Relaxed structures from a DFT study of Cu(111) under a methylated silica monolayer that faces it with 4 Si–H groups per Si8O12 cell

They can include metastable forms and reference structures, such as a clean host or a free molecule. Learned potentials proposed many of the starting structures, and made any amorphous part.

A slab (C4Cu64H16O12Si8), relaxed in r2SCAN+rVV10 with the first 32 atoms held:
104
Lattice="10.07 0 0 -5.035 8.7208 0 0 0 30" pbc="T T F"
Cu 0 0 7.5
Cu 2.517 0 7.5
Cu 5.035 0 7.5
Cu 7.552 0 7.5
Cu -1.259 2.18 7.5
Cu 1.259 2.18 7.5
Cu 3.776 2.18 7.5
Cu 6.294 2.18 7.5
Cu -2.518 4.36 7.5
Cu 0 4.36 7.5
Cu 2.517 4.36 7.5
Cu 5.035 4.36 7.5
Cu -3.776 6.541 7.5
Cu -1.259 6.541 7.5
Cu 1.259 6.541 7.5
Cu 3.776 6.541 7.5
Cu 0 1.453 9.556
Cu 2.517 1.453 9.556
Cu 5.035 1.453 9.556
Cu 7.552 1.453 9.556
Cu -1.259 3.634 9.556
Cu 1.259 3.634 9.556
Cu 3.776 3.634 9.556
Cu 6.294 3.634 9.556
Cu -2.518 5.814 9.556
Cu 0 5.814 9.556
Cu 2.517 5.814 9.556
Cu 5.035 5.814 9.556
Cu -3.776 7.994 9.556
Cu -1.259 7.994 9.556
Cu 1.259 7.994 9.556
Cu 3.776 7.994 9.556
Cu 1.259 0.733 11.591
Cu 3.775 0.727 11.581
Cu 6.294 0.733 11.591
Cu 8.81 0.727 11.581
Cu 0.006 2.904 11.591
Cu 2.512 2.904 11.591
Cu 5.041 2.904 11.591
Cu 7.547 2.904 11.591
Cu -1.258 5.094 11.591
Cu 1.258 5.087 11.581
Cu 3.776 5.094 11.591
Cu 6.293 5.087 11.581
Cu -2.512 7.264 11.591
Cu -0.006 7.264 11.591
Cu 2.523 7.264 11.591
Cu 5.029 7.264 11.591
Cu 2.519 0 13.605
Cu 5.032 0.002 13.602
Cu 7.553 0 13.604
Cu 10.067 0.002 13.602
Cu -1.258 2.179 13.602
Cu 3.777 2.179 13.602
Cu 0.001 4.36 13.605
Cu 2.515 4.363 13.602
Cu 5.036 4.36 13.604
Cu 7.55 4.363 13.602
Cu -3.776 6.539 13.602
Cu 1.259 6.539 13.602
Cu 1.259 2.18 13.663
Cu 6.294 2.18 13.663
Cu -1.259 6.541 13.663
Cu 3.776 6.541 13.663
H 1.422 2.142 15.601
H 6.466 2.161 15.594
H -1.095 6.502 15.601
H 3.949 6.522 15.594
Si 1.05 2.225 17.036
Si 6.085 2.232 17.028
Si -1.467 6.586 17.036
Si 3.567 6.593 17.028
O -0.157 3.287 17.21
O 4.879 3.295 17.204
O -2.675 7.647 17.21
O 2.362 7.655 17.204
O 0.538 0.79 17.582
O 5.566 0.794 17.558
O -1.98 5.151 17.582
O 3.049 5.154 17.558
O 7.393 2.649 17.895
O 2.362 2.653 17.893
O -0.156 7.013 17.893
O 4.875 7.01 17.895
Si -1.456 3.702 18.098
Si 3.578 3.712 18.087
Si -3.973 8.062 18.098
Si 1.061 8.073 18.087
C -1.002 3.757 19.883
C 4.034 3.787 19.871
C -3.519 8.118 19.883
C 1.517 8.148 19.871
H 2.3 0.139 20.049
H 7.334 0.173 20.027
H -0.217 4.5 20.049
H 4.817 4.534 20.027
H -0.626 2.788 20.219
H 4.412 2.823 20.218
H -3.144 7.148 20.219
H 1.895 7.183 20.218
H -1.859 4.021 20.505
H 3.177 4.057 20.492
H -4.377 8.382 20.505
H 0.66 8.417 20.492

A slab (C4Cu64H16O12Si8), relaxed in r2SCAN+rVV10 with the first 32 atoms held:
104
Lattice="10.07 0 0 -5.035 8.7208 0 0 0 30" pbc="T T F"
Cu 0 0 7.5
Cu 2.517 0 7.5
Cu 5.035 0 7.5
Cu 7.552 0 7.5
Cu -1.259 2.18 7.5
Cu 1.259 2.18 7.5
Cu 3.776 2.18 7.5
Cu 6.294 2.18 7.5
Cu -2.518 4.36 7.5
Cu 0 4.36 7.5
Cu 2.517 4.36 7.5
Cu 5.035 4.36 7.5
Cu -3.776 6.541 7.5
Cu -1.259 6.541 7.5
Cu 1.259 6.541 7.5
Cu 3.776 6.541 7.5
Cu 0 1.453 9.556
Cu 2.517 1.453 9.556
Cu 5.035 1.453 9.556
Cu 7.552 1.453 9.556
Cu -1.259 3.634 9.556
Cu 1.259 3.634 9.556
Cu 3.776 3.634 9.556
Cu 6.294 3.634 9.556
Cu -2.518 5.814 9.556
Cu 0 5.814 9.556
Cu 2.517 5.814 9.556
Cu 5.035 5.814 9.556
Cu -3.776 7.994 9.556
Cu -1.259 7.994 9.556
Cu 1.259 7.994 9.556
Cu 3.776 7.994 9.556
Cu 1.26 0.734 11.591
Cu 3.776 0.727 11.581
Cu 6.295 0.734 11.591
Cu 8.811 0.727 11.581
Cu 0.006 2.904 11.592
Cu 2.512 2.904 11.591
Cu 5.041 2.904 11.592
Cu 7.547 2.904 11.591
Cu -1.258 5.094 11.592
Cu 1.258 5.087 11.582
Cu 3.777 5.094 11.592
Cu 6.293 5.087 11.582
Cu -2.511 7.264 11.591
Cu -0.005 7.264 11.591
Cu 2.524 7.264 11.591
Cu 5.03 7.264 11.591
Cu -0.002 0.003 13.601
Cu 2.519 0 13.604
Cu 5.033 0.003 13.601
Cu 7.554 0 13.604
Cu -1.257 2.179 13.603
Cu 3.778 2.179 13.603
Cu -2.519 4.363 13.604
Cu 0.002 4.36 13.606
Cu 2.516 4.363 13.604
Cu 5.037 4.36 13.606
Cu -3.774 6.539 13.602
Cu 1.261 6.539 13.602
Cu 1.26 2.181 13.663
Cu 6.295 2.181 13.663
Cu -1.257 6.541 13.663
Cu 3.778 6.541 13.663
H 1.429 2.118 15.604
H 6.464 2.118 15.604
H -1.076 6.55 15.599
H 3.959 6.55 15.599
Si 1.067 2.227 17.041
Si 6.102 2.227 17.041
Si -1.463 6.604 17.032
Si 3.572 6.604 17.032
O -0.13 3.3 17.207
O 4.905 3.3 17.207
O -2.679 7.654 17.211
O 2.356 7.654 17.211
O -1.969 5.156 17.548
O 3.066 5.156 17.548
O 0.546 0.803 17.611
O 5.581 0.803 17.611
O 2.386 2.654 17.884
O 7.421 2.654 17.884
O -0.162 7.024 17.909
O 4.873 7.024 17.909
Si -1.436 3.717 18.083
Si 3.599 3.717 18.083
Si -3.969 8.069 18.112
Si 1.066 8.069 18.112
C -0.986 3.799 19.868
C 4.049 3.799 19.868
C -3.498 8.11 19.893
C 1.537 8.11 19.893
H -0.206 4.547 20.023
H 4.829 4.547 20.023
H 2.331 0.122 20.054
H 7.366 0.122 20.054
H -0.607 2.836 20.218
H 4.428 2.836 20.218
H -3.129 7.134 20.22
H 1.906 7.134 20.22
H -1.845 4.068 20.486
H 3.19 4.068 20.486
H -4.345 8.379 20.526
H 0.69 8.379 20.526

A slab (C4Cu64H16O12Si8), relaxed in r2SCAN+rVV10 with the first 32 atoms held:
104
Lattice="10.07 0 0 -5.035 8.7208 0 0 0 30" pbc="T T F"
Cu 0 0 7.5
Cu 2.517 0 7.5
Cu 5.035 0 7.5
Cu 7.552 0 7.5
Cu -1.259 2.18 7.5
Cu 1.259 2.18 7.5
Cu 3.776 2.18 7.5
Cu 6.294 2.18 7.5
Cu -2.518 4.36 7.5
Cu 0 4.36 7.5
Cu 2.517 4.36 7.5
Cu 5.035 4.36 7.5
Cu -3.776 6.541 7.5
Cu -1.259 6.541 7.5
Cu 1.259 6.541 7.5
Cu 3.776 6.541 7.5
Cu 0 1.453 9.556
Cu 2.517 1.453 9.556
Cu 5.035 1.453 9.556
Cu 7.552 1.453 9.556
Cu -1.259 3.634 9.556
Cu 1.259 3.634 9.556
Cu 3.776 3.634 9.556
Cu 6.294 3.634 9.556
Cu -2.518 5.814 9.556
Cu 0 5.814 9.556
Cu 2.517 5.814 9.556
Cu 5.035 5.814 9.556
Cu -3.776 7.994 9.556
Cu -1.259 7.994 9.556
Cu 1.259 7.994 9.556
Cu 3.776 7.994 9.556
Cu 1.265 0.723 11.591
Cu 3.771 0.723 11.591
Cu 6.3 0.723 11.591
Cu 8.806 0.723 11.591
Cu 0.001 2.913 11.591
Cu 2.517 2.907 11.581
Cu 5.036 2.913 11.591
Cu 7.552 2.907 11.581
Cu -1.253 5.084 11.591
Cu 1.253 5.084 11.591
Cu 3.782 5.084 11.591
Cu 6.288 5.084 11.591
Cu -2.517 7.274 11.591
Cu -0.001 7.267 11.581
Cu 2.518 7.274 11.591
Cu 5.034 7.267 11.581
Cu -1.261 2.182 13.602
Cu 1.26 2.18 13.604
Cu 3.774 2.182 13.602
Cu 6.295 2.18 13.604
Cu -2.516 4.359 13.602
Cu 2.519 4.359 13.602
Cu -3.778 6.543 13.602
Cu -1.257 6.54 13.604
Cu 1.257 6.543 13.602
Cu 3.778 6.54 13.604
Cu -5.034 8.719 13.602
Cu 0.001 8.719 13.602
Cu 2.518 0 13.662
Cu 7.553 0 13.662
Cu 0.001 4.36 13.662
Cu 5.036 4.36 13.662
H 0.179 4.325 15.595
H 5.214 4.325 15.595
H -2.338 8.685 15.595
H 2.697 8.685 15.595
Si 2.318 0.042 17.029
Si 7.353 0.042 17.029
Si -0.199 4.402 17.029
Si 4.836 4.402 17.029
O 1.111 1.103 17.202
O 6.146 1.103 17.202
O -1.407 5.463 17.202
O 3.628 5.463 17.202
O -0.715 2.965 17.567
O 4.32 2.965 17.567
O -3.232 7.325 17.567
O 1.803 7.325 17.567
O 3.627 0.465 17.892
O 8.662 0.465 17.892
O 1.109 4.825 17.892
O 6.144 4.825 17.892
Si -0.188 1.52 18.089
Si 4.847 1.52 18.089
Si -2.705 5.88 18.089
Si 2.33 5.88 18.089
C 0.271 1.586 19.873
C 5.306 1.586 19.873
C -2.247 5.947 19.873
C 2.788 5.947 19.873
H 1.057 2.329 20.03
H 6.092 2.329 20.03
H -1.461 6.689 20.03
H 3.574 6.689 20.03
H 0.646 0.619 20.215
H 5.681 0.619 20.215
H -1.872 4.979 20.215
H 3.163 4.979 20.215
H -0.584 1.856 20.496
H 4.451 1.856 20.496
H -3.101 6.217 20.496
H 1.934 6.217 20.496

A slab (C4Cu64H16O12Si8), relaxed in r2SCAN+rVV10 with the first 32 atoms held:
104
Lattice="10.07 0 0 -5.035 8.7208 0 0 0 30" pbc="T T F"
Cu 0 0 7.5
Cu 2.517 0 7.5
Cu 5.035 0 7.5
Cu 7.552 0 7.5
Cu -1.259 2.18 7.5
Cu 1.259 2.18 7.5
Cu 3.776 2.18 7.5
Cu 6.294 2.18 7.5
Cu -2.518 4.36 7.5
Cu 0 4.36 7.5
Cu 2.517 4.36 7.5
Cu 5.035 4.36 7.5
Cu -3.776 6.541 7.5
Cu -1.259 6.541 7.5
Cu 1.259 6.541 7.5
Cu 3.776 6.541 7.5
Cu 0 1.453 9.556
Cu 2.517 1.453 9.556
Cu 5.035 1.453 9.556
Cu 7.552 1.453 9.556
Cu -1.259 3.634 9.556
Cu 1.259 3.634 9.556
Cu 3.776 3.634 9.556
Cu 6.294 3.634 9.556
Cu -2.518 5.814 9.556
Cu 0 5.814 9.556
Cu 2.517 5.814 9.556
Cu 5.035 5.814 9.556
Cu -3.776 7.994 9.556
Cu -1.259 7.994 9.556
Cu 1.259 7.994 9.556
Cu 3.776 7.994 9.556
Cu 1.253 0.724 11.591
Cu 3.782 0.724 11.592
Cu 6.288 0.724 11.591
Cu 8.817 0.724 11.591
Cu -0.001 2.907 11.582
Cu 2.518 2.913 11.592
Cu 5.034 2.906 11.581
Cu 7.553 2.913 11.592
Cu -1.264 5.084 11.591
Cu 1.265 5.084 11.591
Cu 3.771 5.084 11.59
Cu 6.3 5.084 11.591
Cu -2.518 7.268 11.581
Cu 0 7.274 11.591
Cu 2.517 7.268 11.581
Cu 5.036 7.274 11.59
Cu -1.257 2.179 13.606
Cu 1.256 2.182 13.605
Cu 3.777 2.18 13.606
Cu 6.291 2.182 13.603
Cu 0.001 4.358 13.603
Cu 5.036 4.358 13.602
Cu -3.775 6.54 13.603
Cu -1.261 6.542 13.601
Cu 1.26 6.54 13.603
Cu 3.774 6.543 13.599
Cu -2.517 8.719 13.603
Cu 2.519 8.72 13.602
Cu 0.001 -0.001 13.663
Cu 5.035 0 13.662
Cu -2.517 4.36 13.663
Cu 2.518 4.36 13.663
H -2.351 4.35 15.601
H 2.71 4.403 15.596
H -4.871 8.619 15.605
H 0.176 8.651 15.587
Si 4.825 0.035 17.018
Si 9.864 0.026 17.037
Si 2.313 4.427 17.027
Si 7.343 4.407 17.037
O 3.62 1.103 17.167
O 8.651 1.088 17.182
O 1.099 5.477 17.218
O 6.128 5.458 17.221
O 1.8 2.971 17.512
O 6.84 2.961 17.561
O -0.735 7.331 17.578
O 4.32 7.329 17.629
O 1.103 0.482 17.88
O 6.131 0.466 17.879
O -1.419 4.828 17.903
O 3.608 4.829 17.921
Si 2.328 1.535 18.056
Si 7.36 1.511 18.076
Si -0.203 5.888 18.103
Si 4.839 5.871 18.125
C 2.793 1.625 19.837
C 7.819 1.57 19.86
C 5.306 5.911 19.907
C 0.248 5.959 19.888
H 8.606 2.31 20.022
H 3.58 2.367 19.984
H 1.031 6.705 20.047
H 6.096 6.647 20.072
H 8.191 0.6 20.199
H 3.166 0.661 20.192
H 5.676 4.938 20.236
H 0.625 4.994 20.235
H 6.964 1.84 20.483
H 1.939 1.905 20.458
H -0.611 6.228 20.506
H 4.454 6.179 20.535

A slab (C4Cu64H16O12Si8), relaxed in r2SCAN+rVV10 with the first 32 atoms held:
104
Lattice="10.07 0 0 -5.035 8.7208 0 0 0 30" pbc="T T F"
Cu 0 0 7.5
Cu 2.517 0 7.5
Cu 5.035 0 7.5
Cu 7.552 0 7.5
Cu -1.259 2.18 7.5
Cu 1.259 2.18 7.5
Cu 3.776 2.18 7.5
Cu 6.294 2.18 7.5
Cu -2.518 4.36 7.5
Cu 0 4.36 7.5
Cu 2.517 4.36 7.5
Cu 5.035 4.36 7.5
Cu -3.776 6.541 7.5
Cu -1.259 6.541 7.5
Cu 1.259 6.541 7.5
Cu 3.776 6.541 7.5
Cu 0 1.453 9.556
Cu 2.517 1.453 9.556
Cu 5.035 1.453 9.556
Cu 7.552 1.453 9.556
Cu -1.259 3.634 9.556
Cu 1.259 3.634 9.556
Cu 3.776 3.634 9.556
Cu 6.294 3.634 9.556
Cu -2.518 5.814 9.556
Cu 0 5.814 9.556
Cu 2.517 5.814 9.556
Cu 5.035 5.814 9.556
Cu -3.776 7.994 9.556
Cu -1.259 7.994 9.556
Cu 1.259 7.994 9.556
Cu 3.776 7.994 9.556
Cu 1.265 0.724 11.592
Cu 3.771 0.724 11.591
Cu 6.3 0.724 11.592
Cu 8.806 0.724 11.591
Cu 0 2.914 11.592
Cu 2.517 2.907 11.582
Cu 5.035 2.914 11.592
Cu 7.552 2.907 11.582
Cu -1.253 5.084 11.592
Cu 1.253 5.084 11.591
Cu 3.782 5.084 11.592
Cu 6.288 5.084 11.591
Cu -2.517 7.274 11.591
Cu -0.001 7.268 11.581
Cu 2.518 7.274 11.591
Cu 5.034 7.268 11.581
Cu -1.261 2.183 13.603
Cu 1.26 2.18 13.606
Cu 3.774 2.183 13.603
Cu 6.295 2.18 13.606
Cu -2.516 4.359 13.603
Cu 2.519 4.359 13.603
Cu -3.778 6.543 13.603
Cu -1.257 6.541 13.605
Cu 1.257 6.543 13.603
Cu 3.778 6.541 13.605
Cu -5.034 8.72 13.603
Cu 0.001 8.72 13.603
Cu 2.518 0 13.664
Cu 7.553 0 13.664
Cu 0.001 4.361 13.664
Cu 5.036 4.361 13.664
H 0.173 4.336 15.604
H 5.208 4.336 15.604
H -2.348 8.685 15.612
H 2.687 8.685 15.612
Si 2.313 0.047 17.046
Si 7.348 0.047 17.046
Si -0.212 4.409 17.037
Si 4.823 4.409 17.037
O 1.107 1.111 17.218
O 6.142 1.111 17.218
O -1.426 5.464 17.204
O 3.609 5.464 17.204
O -0.724 2.97 17.572
O 4.311 2.97 17.572
O -3.239 7.334 17.592
O 1.796 7.334 17.592
O 3.623 0.47 17.908
O 8.658 0.47 17.908
O 1.09 4.837 17.908
O 6.125 4.837 17.908
Si -0.194 1.528 18.102
Si 4.841 1.528 18.102
Si -2.717 5.884 18.102
Si 2.318 5.884 18.102
C 0.263 1.604 19.886
C 5.298 1.604 19.886
C -2.245 5.937 19.883
C 2.789 5.937 19.883
H 1.047 2.349 20.04
H 6.082 2.349 20.04
H -1.453 6.672 20.039
H 3.582 6.672 20.039
H 0.641 0.639 20.232
H 5.676 0.639 20.232
H -1.875 4.964 20.217
H 3.16 4.964 20.217
H -0.592 1.874 20.507
H 4.443 1.874 20.507
H -3.094 6.209 20.514
H 1.941 6.209 20.514

A slab (C4H16O12Si8), relaxed in r2SCAN+rVV10 with the first 40 atoms held:
40
Lattice="10.07 0 0 -5.035 8.7208 0 0 0 30" pbc="T T F"
Si -3.028 8.513 17.498
H -0.242 4.167 15.836
H 4.805 4.175 15.854
H -2.707 8.615 16.069
H 2.315 8.58 16.086
Si -0.566 4.133 17.266
Si 4.476 4.136 17.283
O -1.775 3.078 17.492
O 3.263 3.084 17.503
Si 2.005 8.498 17.519
O -4.231 7.447 17.683
O 0.809 7.431 17.732
O -1.065 5.587 17.782
O 3.981 5.589 17.806
O 1.506 1.217 18.085
O 6.541 1.211 18.087
O 0.743 3.724 18.133
O 5.782 3.718 18.151
O -1.714 8.061 18.338
Si 1.985 2.726 18.445
Si 7.026 2.718 18.447
O 3.328 8.062 18.355
Si -0.539 6.95 18.497
Si 4.517 6.963 18.492
C 2.444 2.873 20.224
C 7.506 2.859 20.221
C -0.192 6.67 20.285
C 4.919 6.705 20.271
H -2.208 3.868 20.446
H 2.793 3.883 20.45
H 0.548 5.876 20.406
H 5.673 5.921 20.376
H 3.249 2.176 20.466
H 8.312 2.159 20.451
H 5.315 7.619 20.719
H -1.096 6.379 20.824
H 4.037 6.407 20.841
H 0.201 7.575 20.753
H 6.665 2.642 20.882
H 1.596 2.655 20.876

A slab (C4H16O12Si8), relaxed in r2SCAN+rVV10 with the first 40 atoms held:
40
Lattice="10.07 0 0 -5.035 8.7208 0 0 0 30" pbc="T T F"
Si 8.128 0.18 17.24
H 8.457 0.258 15.813
H 3.423 0.215 15.869
H 0.944 4.494 16.044
H 6.004 4.671 16.07
Si 3.114 0.165 17.302
O 1.9 7.822 17.436
Si 0.611 4.492 17.474
Si 5.65 4.559 17.49
O -3.131 7.832 17.531
O 4.426 3.511 17.635
O -0.607 3.458 17.719
O 2.619 1.611 17.843
O 7.598 1.61 17.796
O 0.124 5.958 17.959
O 5.155 5.984 18.084
O -0.6 8.465 18.147
O 4.408 8.495 18.099
O 1.915 4.078 18.353
O 6.94 4.08 18.353
Si 0.635 7.438 18.387
Si 5.636 7.492 18.446
Si 3.135 3.012 18.486
Si 8.124 2.977 18.5
C 1.141 7.491 20.158
C -4.018 7.645 20.235
C 8.49 2.709 20.286
C 3.583 2.806 20.262
H 1.937 6.766 20.342
H -0.823 1.929 20.402
H 4.359 2.044 20.367
H 1.518 8.481 20.425
H -3.224 6.943 20.502
H -3.668 8.654 20.465
H -1.201 3.622 20.748
H 3.966 3.74 20.678
H 7.597 2.401 20.832
H 0.307 7.256 20.822
H 2.722 2.499 20.858
H 5.186 7.435 20.865

A slab (C4H16O12Si8), relaxed in r2SCAN+rVV10 with the first 40 atoms held:
40
Lattice="10.07 0 0 -5.035 8.7208 0 0 0 30" pbc="T T F"
Si 8.351 0.595 17.49
H 3.487 0.808 15.8
H 5.998 5.164 15.817
H 8.581 0.829 16.059
H 1.041 5.178 16.072
Si 3.285 0.548 17.229
Si 5.802 4.909 17.248
O 1.765 0.027 17.446
O 4.283 4.391 17.475
Si 0.802 4.954 17.503
O 6.829 0.087 17.695
O -0.721 4.447 17.702
O 6.812 3.755 17.775
O -0.742 8.113 17.757
O 3.576 1.889 18.095
O 1.792 3.81 18.085
O 6.098 6.253 18.108
O 4.309 8.167 18.057
O 8.628 1.955 18.333
O 1.072 6.32 18.34
Si 3.341 3.461 18.422
Si -4.212 7.831 18.407
Si -1.81 3.53 18.482
Si 0.701 7.896 18.475
C 3.719 3.77 20.2
C -3.839 8.175 20.178
C -1.864 3.987 20.266
C 0.636 8.364 20.256
H 1 0.503 20.409
H 5.355 0.684 20.36
H 4.771 3.566 20.412
H -2.175 5.028 20.379
H -2.787 7.973 20.397
H 3.521 4.814 20.453
H -0.88 3.874 20.728
H 1.617 8.258 20.724
H 7.503 3.36 20.817
H 5.622 7.559 20.843
H -0.068 7.738 20.807
H 3.114 3.139 20.853

A slab (C4H16O12Si8), relaxed in r2SCAN+rVV10 with the first 40 atoms held:
40
Lattice="10.07 0 0 -5.035 8.7208 0 0 0 30" pbc="T T F"
Si -0.187 4.417 16.984
H 5.179 4.294 15.601
H 0.141 4.378 15.555
H -2.373 8.688 15.598
H 2.662 8.709 15.582
Si 2.34 0.037 17.029
Si 7.38 0.046 17.014
Si 4.854 4.383 17.029
O 1.149 1.113 17.239
O 6.175 1.105 17.232
O 3.65 5.448 17.22
O -1.393 5.474 17.206
O -0.693 2.968 17.506
O 4.346 2.954 17.602
O -3.217 7.326 17.58
O 1.842 7.325 17.558
O 3.662 0.445 17.88
O 8.697 0.467 17.866
O 1.123 4.826 17.853
O 6.169 4.819 17.876
Si -0.174 1.541 18.083
Si 4.87 1.505 18.116
Si -2.691 5.879 18.098
Si 2.342 5.874 18.088
C 5.305 1.547 19.907
C 0.226 1.657 19.877
C -2.241 5.932 19.885
C 2.758 5.928 19.881
H 0.996 2.414 20.042
H 6.086 2.289 20.089
H -1.459 6.676 20.052
H 3.539 6.67 20.065
H 5.679 0.575 20.238
H -1.865 4.964 20.222
H 3.124 4.958 20.225
H 0.601 0.703 20.256
H 4.441 1.803 20.523
H -0.653 1.931 20.462
H -3.099 6.196 20.506
H 1.887 6.193 20.484
